Relaxed structures from a DFT study of the reaction In(CH3)3(g) + H* → In(CH3)2* + CH4(g) (exchange with a surface group; the molecule's C atom bonds to the surface group's H atom, and the rest of the molecule stays on the surface) at a surface P atom on H-covered InP(001)-2×2

They can include metastable forms and reference structures, such as a clean host or a free molecule. Learned potentials proposed many of the starting structures, and made any amorphous part.

A slab (C3H25In25P32), relaxed in r2SCAN+rVV10 with the first 28 atoms held:
85
Lattice="11.7716 0 0 0 11.7716 0 0 0 27.5" pbc="T T F"
H 0.703 0.703 6
H 6.588 0.703 6
H 2.24 2.24 6
H 8.126 2.24 6
H 5.183 5.183 6
H 11.069 5.183 6
H 0.703 6.588 6
H 6.588 6.588 6
H 2.24 8.126 6
H 8.126 8.126 6
H 5.183 11.069 6
H 11.069 11.069 6
P 1.472 1.472 6.929
P 7.357 1.472 6.929
P 4.414 4.414 6.929
P 10.3 4.414 6.929
P 1.472 7.357 6.929
P 7.357 7.357 6.929
P 4.414 10.3 6.929
P 10.3 10.3 6.929
In 2.943 0 8.4
In 8.829 0 8.4
In 0 2.943 8.4
In 5.886 2.943 8.4
In 2.943 5.886 8.4
In 8.829 5.886 8.4
In 0 8.829 8.4
In 5.886 8.829 8.4
P 4.468 1.451 9.882
P 10.23 1.566 9.87
P 7.449 4.351 9.868
P 1.452 4.466 9.867
P 10.35 7.339 9.886
P 4.353 7.445 9.868
P 1.564 10.233 9.861
P 7.343 10.347 9.866
In 0.026 0.021 11.127
In 5.932 5.925 11.146
In 3.003 3.015 11.217
In 8.88 8.892 11.234
In 5.935 0.02 11.478
In 8.891 3.019 11.533
In 0.047 5.911 11.487
In 3.008 8.898 11.52
P 1.487 1.51 12.527
P 4.478 4.484 12.585
P 7.363 7.418 12.574
P 10.364 10.361 12.592
P 7.418 1.498 13.062
P 10.356 4.473 13.097
P 1.527 7.399 13.058
P 4.483 10.339 13.072
In 2.882 0.24 14.217
In 0.104 2.719 14.278
In 5.758 3.088 14.259
In 3.26 5.897 14.296
In 8.801 6.2 14.272
In 11.587 8.93 14.285
In 9.135 11.75 14.317
In 5.997 8.645 14.362
P 2.249 3.733 15.436
P 6.67 5.22 15.479
P 8.189 9.58 15.478
P 0.772 11.092 15.468
P 3.808 2.157 15.635
P 10.992 0.889 15.842
P 9.747 8.015 15.809
P 5.097 6.767 15.862
H 5.546 11.072 16.048
H 4 10.378 16.604
H 1.965 3.982 16.8
H 7.002 4.865 16.807
H 7.875 9.905 16.817
H 1.146 10.787 16.798
C 4.929 10.858 16.927
H 7.047 2.06 17.42
H 5.469 10.153 17.565
In 4.572 0.994 18.004
C 6.417 2.124 18.312
H 6.198 3.174 18.51
H 1.92 0.77 18.71
C 2.787 1.183 19.228
H 6.989 1.73 19.154
H 2.585 2.23 19.457
H 2.91 0.647 20.17

A slab (C3H25In25P32), relaxed in r2SCAN+rVV10 with the first 28 atoms held:
85
Lattice="11.7716 0 0 0 11.7716 0 0 0 27.5" pbc="T T F"
H 0.703 0.703 6
H 6.588 0.703 6
H 2.24 2.24 6
H 8.126 2.24 6
H 5.183 5.183 6
H 11.069 5.183 6
H 0.703 6.588 6
H 6.588 6.588 6
H 2.24 8.126 6
H 8.126 8.126 6
H 5.183 11.069 6
H 11.069 11.069 6
P 1.472 1.472 6.929
P 7.357 1.472 6.929
P 4.414 4.414 6.929
P 10.3 4.414 6.929
P 1.472 7.357 6.929
P 7.357 7.357 6.929
P 4.414 10.3 6.929
P 10.3 10.3 6.929
In 2.943 0 8.4
In 8.829 0 8.4
In 0 2.943 8.4
In 5.886 2.943 8.4
In 2.943 5.886 8.4
In 8.829 5.886 8.4
In 0 8.829 8.4
In 5.886 8.829 8.4
P 4.47 1.448 9.884
P 10.233 1.562 9.87
P 7.449 4.348 9.864
P 1.454 4.463 9.867
P 10.35 7.339 9.883
P 4.35 7.451 9.87
P 1.565 10.234 9.863
P 7.338 10.351 9.87
In 0.025 0.018 11.133
In 5.927 5.92 11.134
In 3.002 3.009 11.218
In 8.884 8.897 11.227
In 5.934 0.025 11.492
In 8.884 3.008 11.528
In 0.047 5.91 11.48
In 3.012 8.908 11.527
P 1.493 1.501 12.534
P 4.476 4.486 12.579
P 7.38 7.398 12.554
P 10.352 10.37 12.597
P 1.524 7.406 13.045
P 7.415 1.501 13.073
P 10.353 4.463 13.078
P 4.487 10.344 13.104
In 2.874 0.246 14.248
In 0.087 2.712 14.265
In 5.747 3.093 14.262
In 3.254 5.908 14.279
In 8.807 6.18 14.263
In 6.028 8.626 14.328
In 11.585 8.929 14.273
In 9.115 11.737 14.342
P 2.215 3.763 15.408
P 6.665 5.225 15.479
P 8.206 9.545 15.484
P 0.758 11.086 15.478
P 3.779 2.197 15.638
P 10.985 0.892 15.844
P 5.093 6.775 15.844
P 9.767 7.98 15.794
H 6.014 0.168 16.016
H 1.932 4.026 16.77
H 6.986 4.881 16.812
H 7.883 9.842 16.823
H 1.12 10.782 16.811
C 5.939 11.74 17.091
H 5.598 10.709 17.224
H 6.939 0.067 17.52
In 4.564 1.382 18.105
H 1.854 1 18.509
H 5.014 4.084 18.477
H 6.549 3.216 18.652
H 2.691 11.219 18.689
C 2.738 0.512 18.925
C 5.486 3.194 18.898
H 2.706 0.625 20.009
H 5.384 3.242 19.983

A slab (C2H21In25P32), relaxed in r2SCAN+rVV10 with the first 28 atoms held:
80
Lattice="11.7716 0 0 0 11.7716 0 0 0 27.5" pbc="T T F"
H 0.703 0.703 6
H 6.588 0.703 6
H 2.24 2.24 6
H 8.126 2.24 6
H 5.183 5.183 6
H 11.069 5.183 6
H 0.703 6.588 6
H 6.588 6.588 6
H 2.24 8.126 6
H 8.126 8.126 6
H 5.183 11.069 6
H 11.069 11.069 6
P 1.472 1.472 6.929
P 7.357 1.472 6.929
P 4.414 4.414 6.929
P 10.3 4.414 6.929
P 1.472 7.357 6.929
P 7.357 7.357 6.929
P 4.414 10.3 6.929
P 10.3 10.3 6.929
In 2.943 0 8.4
In 8.829 0 8.4
In 0 2.943 8.4
In 5.886 2.943 8.4
In 2.943 5.886 8.4
In 8.829 5.886 8.4
In 0 8.829 8.4
In 5.886 8.829 8.4
P 4.464 1.456 9.886
P 10.244 1.548 9.875
P 7.453 4.343 9.862
P 1.47 4.455 9.872
P 10.357 7.334 9.88
P 4.33 7.457 9.865
P 1.563 10.234 9.865
P 7.33 10.372 9.864
In 5.891 5.897 11.109
In 0.044 0.019 11.154
In 8.896 8.92 11.19
In 3.019 3.016 11.252
In 5.931 0.045 11.501
In 8.891 2.994 11.524
In 0.058 5.903 11.474
In 2.997 8.91 11.54
P 7.306 7.467 12.452
P 1.492 1.517 12.559
P 4.524 4.456 12.625
P 10.376 10.335 12.608
P 7.411 1.521 13.091
P 10.368 4.455 13.056
P 1.537 7.373 13.071
P 4.461 10.374 13.094
In 8.639 6.094 14.056
In 2.929 0.331 14.279
In 0.115 2.736 14.314
In 3.289 5.875 14.316
In 5.949 8.6 14.279
In 11.628 8.923 14.298
In 9.134 11.756 14.292
In 5.781 3.122 14.391
P 8.116 9.58 15.42
P 2.279 3.717 15.46
P 0.78 11.094 15.477
P 9.622 7.954 15.639
P 6.768 5.229 15.654
P 10.98 0.874 15.842
P 3.845 2.162 15.819
P 5.138 6.766 15.858
H 10.837 4.919 16.433
H 1.932 4.037 16.794
H 7.831 9.856 16.779
H 1.118 10.775 16.814
H 9.805 3.623 17.079
C 10.201 4.621 17.27
In 8.576 6.049 17.443
H 10.805 4.596 18.177
H 6.731 7.702 18.542
C 7.635 7.256 18.955
H 8.322 8.039 19.275
H 7.367 6.637 19.811
